Relaxed structures from a DFT study of CHCCHC adsorbed on Al-terminated θ-CuAl2(001)

They can include metastable forms and reference structures, such as a clean host or a free molecule. Learned potentials proposed many of the starting structures, and made any amorphous part.

A slab (Al64C4Cu24H2), relaxed in rev-vdW-DF2 with the first 48 atoms held:
94
Lattice="12.0884 0 0 0 12.0884 0 0 0 22.5" pbc="T T F"
Al 3.979 0.957 6
Al 10.023 0.957 6
Al 0.957 2.065 6
Al 7.001 2.065 6
Al 5.088 3.979 6
Al 11.132 3.979 6
Al 2.065 5.088 6
Al 8.11 5.088 6
Al 3.979 7.001 6
Al 10.023 7.001 6
Al 0.957 8.11 6
Al 7.001 8.11 6
Al 5.088 10.023 6
Al 11.132 10.023 6
Al 2.065 11.132 6
Al 8.11 11.132 6
Cu 0 0 7.218
Cu 6.044 0 7.218
Cu 3.022 3.022 7.218
Cu 9.066 3.022 7.218
Cu 0 6.044 7.218
Cu 6.044 6.044 7.218
Cu 3.022 9.066 7.218
Cu 9.066 9.066 7.218
Al 2.065 0.957 8.435
Al 8.11 0.957 8.435
Al 5.088 2.065 8.435
Al 11.132 2.065 8.435
Al 0.957 3.979 8.435
Al 7.001 3.979 8.435
Al 3.979 5.088 8.435
Al 10.023 5.088 8.435
Al 2.065 7.001 8.435
Al 8.11 7.001 8.435
Al 5.088 8.11 8.435
Al 11.132 8.11 8.435
Al 0.957 10.023 8.435
Al 7.001 10.023 8.435
Al 3.979 11.132 8.435
Al 10.023 11.132 8.435
Cu 0 0 9.653
Cu 6.044 0 9.653
Cu 3.022 3.022 9.653
Cu 9.066 3.022 9.653
Cu 0 6.044 9.653
Cu 6.044 6.044 9.653
Cu 3.022 9.066 9.653
Cu 9.066 9.066 9.653
Al 10.02 0.95 10.813
Al 3.945 0.966 10.837
Al 0.945 2.071 10.788
Al 6.972 2.096 10.816
Al 11.142 3.979 10.842
Al 2.053 5.097 10.843
Al 8.102 5.085 10.796
Al 3.969 6.995 10.794
Al 9.999 6.964 10.843
Al 0.972 8.149 10.81
Al 5.121 9.998 10.81
Al 11.145 10.053 10.757
Al 2.047 11.143 10.824
Al 8.107 11.134 10.827
Al 5.06 4.003 10.857
Al 7.01 8.081 10.859
Cu 6.034 0.013 12.123
Cu 9.098 3.02 12.134
Cu 6.031 6.032 12.14
Cu 12.076 6.07 12.075
Cu 3.034 9.134 12.085
Cu 12.079 12.061 12.127
Cu 2.989 3.065 12.172
Cu 9.047 9.036 12.158
Al 11.286 8.408 12.913
Al 8.098 0.96 13.124
Al 5.14 2.138 13.104
Al 11.219 2.076 13.057
Al 7.019 3.975 13.139
Al 3.859 5.22 13.104
Al 8.218 6.821 13.092
Al 5.046 8.089 13.146
Al 6.905 9.954 13.105
Al 3.946 11.246 13.071
Al 9.928 11.194 13.057
Al 1.993 1.027 13.176
Al 2.124 7.163 13.217
Al 0.958 4.005 13.322
Al 10.045 4.926 13.408
Al 1.305 10.37 13.429
C 11.846 5.417 14.099
C 0.639 7.681 14.478
C 0.317 9.083 14.581
C 11.997 6.562 14.943
H 11.662 9.402 15.337
H 11.422 6.623 15.883

A slab (Al64C4Cu24H2), relaxed in rev-vdW-DF2 with the first 48 atoms held:
94
Lattice="12.0884 0 0 0 12.0884 0 0 0 22.5" pbc="T T F"
Al 3.979 0.957 6
Al 10.023 0.957 6
Al 0.957 2.065 6
Al 7.001 2.065 6
Al 5.088 3.979 6
Al 11.132 3.979 6
Al 2.065 5.088 6
Al 8.11 5.088 6
Al 3.979 7.001 6
Al 10.023 7.001 6
Al 0.957 8.11 6
Al 7.001 8.11 6
Al 5.088 10.023 6
Al 11.132 10.023 6
Al 2.065 11.132 6
Al 8.11 11.132 6
Cu 0 0 7.218
Cu 6.044 0 7.218
Cu 3.022 3.022 7.218
Cu 9.066 3.022 7.218
Cu 0 6.044 7.218
Cu 6.044 6.044 7.218
Cu 3.022 9.066 7.218
Cu 9.066 9.066 7.218
Al 2.065 0.957 8.435
Al 8.11 0.957 8.435
Al 5.088 2.065 8.435
Al 11.132 2.065 8.435
Al 0.957 3.979 8.435
Al 7.001 3.979 8.435
Al 3.979 5.088 8.435
Al 10.023 5.088 8.435
Al 2.065 7.001 8.435
Al 8.11 7.001 8.435
Al 5.088 8.11 8.435
Al 11.132 8.11 8.435
Al 0.957 10.023 8.435
Al 7.001 10.023 8.435
Al 3.979 11.132 8.435
Al 10.023 11.132 8.435
Cu 0 0 9.653
Cu 6.044 0 9.653
Cu 3.022 3.022 9.653
Cu 9.066 3.022 9.653
Cu 0 6.044 9.653
Cu 6.044 6.044 9.653
Cu 3.022 9.066 9.653
Cu 9.066 9.066 9.653
Al 0.839 2.169 10.647
Al 10.033 0.972 10.839
Al 7.05 2.016 10.817
Al 5.132 3.944 10.764
Al 11.059 4.026 10.836
Al 3.971 7.006 10.82
Al 0.973 8.11 10.798
Al 7.013 8.107 10.823
Al 5.109 10.025 10.805
Al 11.146 10.001 10.805
Al 8.149 11.142 10.777
Al 2.142 11.156 10.8
Al 4.083 0.989 10.909
Al 2.062 5.104 10.862
Al 8.113 5.058 10.902
Al 10.035 7.002 10.853
Cu 0.026 12.063 11.97
Cu 3.122 3.105 12.13
Cu 6.128 12.072 12.123
Cu 9.062 2.974 12.23
Cu 0.013 6.024 12.179
Cu 6.077 5.973 12.161
Cu 9.157 9.099 12.172
Cu 3.053 9.155 12.156
Al 2.047 1.083 12.717
Al 0.765 3.75 13.015
Al 8.292 0.74 13.094
Al 6.62 3.532 13.095
Al 3.919 5.216 13.105
Al 8.147 7.012 13.14
Al 5.151 8.105 13.099
Al 11.36 8.241 13.073
Al 7.06 9.983 13.119
Al 9.97 5.135 13.162
Al 2.073 7.076 13.156
Al 1.076 10.183 13.312
Al 4.334 10.886 13.378
Al 11.101 1.764 13.483
Al 10.221 10.995 13.491
Al 4.754 1.589 13.658
C 11.881 11.972 14.016
C 2.294 0.128 14.399
C 3.681 0.141 14.804
C 1.04 11.742 14.85
H 3.957 11.992 15.848
H 0.891 11.372 15.877

A slab (Al64C4Cu24H2), relaxed in rev-vdW-DF2 with the first 48 atoms held:
94
Lattice="12.0884 0 0 0 12.0884 0 0 0 22.5" pbc="T T F"
Al 3.979 0.957 6
Al 10.023 0.957 6
Al 0.957 2.065 6
Al 7.001 2.065 6
Al 5.088 3.979 6
Al 11.132 3.979 6
Al 2.065 5.088 6
Al 8.11 5.088 6
Al 3.979 7.001 6
Al 10.023 7.001 6
Al 0.957 8.11 6
Al 7.001 8.11 6
Al 5.088 10.023 6
Al 11.132 10.023 6
Al 2.065 11.132 6
Al 8.11 11.132 6
Cu 0 0 7.218
Cu 6.044 0 7.218
Cu 3.022 3.022 7.218
Cu 9.066 3.022 7.218
Cu 0 6.044 7.218
Cu 6.044 6.044 7.218
Cu 3.022 9.066 7.218
Cu 9.066 9.066 7.218
Al 2.065 0.957 8.435
Al 8.11 0.957 8.435
Al 5.088 2.065 8.435
Al 11.132 2.065 8.435
Al 0.957 3.979 8.435
Al 7.001 3.979 8.435
Al 3.979 5.088 8.435
Al 10.023 5.088 8.435
Al 2.065 7.001 8.435
Al 8.11 7.001 8.435
Al 5.088 8.11 8.435
Al 11.132 8.11 8.435
Al 0.957 10.023 8.435
Al 7.001 10.023 8.435
Al 3.979 11.132 8.435
Al 10.023 11.132 8.435
Cu 0 0 9.653
Cu 6.044 0 9.653
Cu 3.022 3.022 9.653
Cu 9.066 3.022 9.653
Cu 0 6.044 9.653
Cu 6.044 6.044 9.653
Cu 3.022 9.066 9.653
Cu 9.066 9.066 9.653
Al 3.958 0.919 10.82
Al 10.014 0.958 10.803
Al 0.919 2.055 10.822
Al 7.021 2.058 10.83
Al 5.11 3.954 10.822
Al 11.112 3.971 10.825
Al 2.111 5.099 10.8
Al 8.144 5.106 10.803
Al 10.046 6.985 10.849
Al 0.959 8.105 10.779
Al 6.963 8.155 10.768
Al 5.079 10.034 10.811
Al 11.127 10.007 10.837
Al 8.119 11.149 10.843
Al 3.983 7.026 10.85
Al 2.044 11.105 10.869
Cu 9.062 9.062 12.024
Cu 3.036 2.984 12.117
Cu 9.071 3.081 12.136
Cu 0.037 5.942 12.087
Cu 5.999 6.037 12.127
Cu 3.016 9.066 12.164
Cu 6.093 12.043 12.156
Cu 12.057 11.999 12.19
Al 8.084 6.905 12.94
Al 0.942 3.803 13.047
Al 2.09 0.892 13.118
Al 8.149 1.009 13.121
Al 5.133 2.058 13.111
Al 6.945 3.947 13.106
Al 3.894 5.117 13.103
Al 2.048 6.983 13.134
Al 5.237 8.272 13.057
Al 0.776 9.765 13.071
Al 3.97 11.16 13.132
Al 11.028 1.915 13.214
Al 11.078 7.813 13.304
Al 7.125 10.088 13.419
Al 9.981 11.21 13.362
Al 10.443 4.616 13.504
C 8.99 9.623 14.03
C 9.345 7.147 14.477
C 10.228 6.093 14.796
C 9.493 8.538 14.847
H 10.974 6.246 15.601
H 9.985 8.771 15.806

A slab (Al64C4Cu24H2), relaxed in rev-vdW-DF2 with the first 48 atoms held:
94
Lattice="12.0884 0 0 0 12.0884 0 0 0 22.5" pbc="T T F"
Al 3.979 0.957 6
Al 10.023 0.957 6
Al 0.957 2.065 6
Al 7.001 2.065 6
Al 5.088 3.979 6
Al 11.132 3.979 6
Al 2.065 5.088 6
Al 8.11 5.088 6
Al 3.979 7.001 6
Al 10.023 7.001 6
Al 0.957 8.11 6
Al 7.001 8.11 6
Al 5.088 10.023 6
Al 11.132 10.023 6
Al 2.065 11.132 6
Al 8.11 11.132 6
Cu 0 0 7.218
Cu 6.044 0 7.218
Cu 3.022 3.022 7.218
Cu 9.066 3.022 7.218
Cu 0 6.044 7.218
Cu 6.044 6.044 7.218
Cu 3.022 9.066 7.218
Cu 9.066 9.066 7.218
Al 2.065 0.957 8.435
Al 8.11 0.957 8.435
Al 5.088 2.065 8.435
Al 11.132 2.065 8.435
Al 0.957 3.979 8.435
Al 7.001 3.979 8.435
Al 3.979 5.088 8.435
Al 10.023 5.088 8.435
Al 2.065 7.001 8.435
Al 8.11 7.001 8.435
Al 5.088 8.11 8.435
Al 11.132 8.11 8.435
Al 0.957 10.023 8.435
Al 7.001 10.023 8.435
Al 3.979 11.132 8.435
Al 10.023 11.132 8.435
Cu 0 0 9.653
Cu 6.044 0 9.653
Cu 3.022 3.022 9.653
Cu 9.066 3.022 9.653
Cu 0 6.044 9.653
Cu 6.044 6.044 9.653
Cu 3.022 9.066 9.653
Cu 9.066 9.066 9.653
Al 3.926 6.965 10.729
Al 5.127 10.005 10.702
Al 3.959 0.908 10.788
Al 9.98 0.938 10.811
Al 0.911 2.065 10.811
Al 6.941 2.103 10.816
Al 2.067 5.047 10.829
Al 8.082 5.136 10.836
Al 10.019 6.99 10.8
Al 0.96 8.082 10.849
Al 7.048 8.09 10.793
Al 11.177 9.994 10.786
Al 2.062 11.113 10.816
Al 5.034 4.024 10.857
Al 11.109 3.995 10.874
Al 8.084 11.102 10.853
Cu 9.146 9.111 12.047
Cu 2.976 2.927 12.099
Cu 9.035 3.077 12.146
Cu 3.011 9.039 12.103
Cu 12.075 12.068 12.103
Cu 0.053 6.015 12.19
Cu 6.079 11.959 12.176
Cu 5.932 6.081 12.273
Al 5.251 8.446 12.849
Al 2.318 6.797 13.046
Al 2.041 0.877 13.118
Al 8.14 0.949 13.112
Al 5.069 1.897 13.124
Al 11.08 2.025 13.143
Al 0.869 3.831 13.09
Al 6.927 3.881 13.08
Al 9.796 5.331 13.079
Al 11.134 8.089 13.143
Al 0.905 9.96 13.118
Al 3.911 11.149 13.077
Al 10.039 11.168 13.098
Al 4.23 4.473 13.441
Al 8.042 7.337 13.358
Al 7.392 10.211 13.524
C 4.958 6.82 14.107
C 6.74 8.544 14.298
C 3.708 6.106 14.403
C 5.603 7.814 14.872
H 3.358 6.121 15.449
H 5.142 8.121 15.826

A slab (Al64C4Cu24H2), relaxed in rev-vdW-DF2 with the first 48 atoms held:
94
Lattice="12.0884 0 0 0 12.0884 0 0 0 22.5" pbc="T T F"
Al 3.979 0.957 6
Al 10.023 0.957 6
Al 0.957 2.065 6
Al 7.001 2.065 6
Al 5.088 3.979 6
Al 11.132 3.979 6
Al 2.065 5.088 6
Al 8.11 5.088 6
Al 3.979 7.001 6
Al 10.023 7.001 6
Al 0.957 8.11 6
Al 7.001 8.11 6
Al 5.088 10.023 6
Al 11.132 10.023 6
Al 2.065 11.132 6
Al 8.11 11.132 6
Cu 0 0 7.218
Cu 6.044 0 7.218
Cu 3.022 3.022 7.218
Cu 9.066 3.022 7.218
Cu 0 6.044 7.218
Cu 6.044 6.044 7.218
Cu 3.022 9.066 7.218
Cu 9.066 9.066 7.218
Al 2.065 0.957 8.435
Al 8.11 0.957 8.435
Al 5.088 2.065 8.435
Al 11.132 2.065 8.435
Al 0.957 3.979 8.435
Al 7.001 3.979 8.435
Al 3.979 5.088 8.435
Al 10.023 5.088 8.435
Al 2.065 7.001 8.435
Al 8.11 7.001 8.435
Al 5.088 8.11 8.435
Al 11.132 8.11 8.435
Al 0.957 10.023 8.435
Al 7.001 10.023 8.435
Al 3.979 11.132 8.435
Al 10.023 11.132 8.435
Cu 0 0 9.653
Cu 6.044 0 9.653
Cu 3.022 3.022 9.653
Cu 9.066 3.022 9.653
Cu 0 6.044 9.653
Cu 6.044 6.044 9.653
Cu 3.022 9.066 9.653
Cu 9.066 9.066 9.653
Al 9.992 0.941 10.812
Al 3.989 0.976 10.84
Al 0.936 2.09 10.812
Al 6.994 2.07 10.835
Al 5.094 3.97 10.813
Al 8.127 5.112 10.773
Al 3.944 6.978 10.799
Al 10.02 7.009 10.804
Al 0.969 8.081 10.828
Al 7.042 8.096 10.836
Al 5.123 10.001 10.797
Al 11.159 9.993 10.81
Al 2.084 11.175 10.796
Al 11.108 4.002 10.889
Al 2.052 5.105 10.858
Al 8.078 11.106 10.865
Cu 6.082 6.03 12.044
Cu 3.006 9.123 12.067
Cu 9.078 9.09 12.103
Cu 0.004 12.077 12.112
Cu 3.037 3.093 12.155
Cu 9.052 3.079 12.155
Cu 12.085 6.032 12.185
Cu 6.063 12.034 12.191
Al 5.18 8.243 12.937
Al 2.053 1.002 13.13
Al 8.16 0.956 13.124
Al 11.106 2.032 13.136
Al 5.131 2.098 13.134
Al 0.866 3.874 13.099
Al 6.957 4.007 13.131
Al 9.727 5.383 13.078
Al 11.123 8.119 13.147
Al 0.926 9.99 13.105
Al 3.889 11.228 13.085
Al 10.027 11.161 13.11
Al 4.026 5.188 13.173
Al 1.916 7.207 13.334
Al 7.878 7.334 13.489
Al 7.246 10.159 13.53
C 6.572 8.572 14.447
C 3.33 6.491 14.616
C 4.453 7.392 14.554
C 5.525 7.912 15.271
H 3.001 6.032 15.564
H 5.688 7.764 16.353
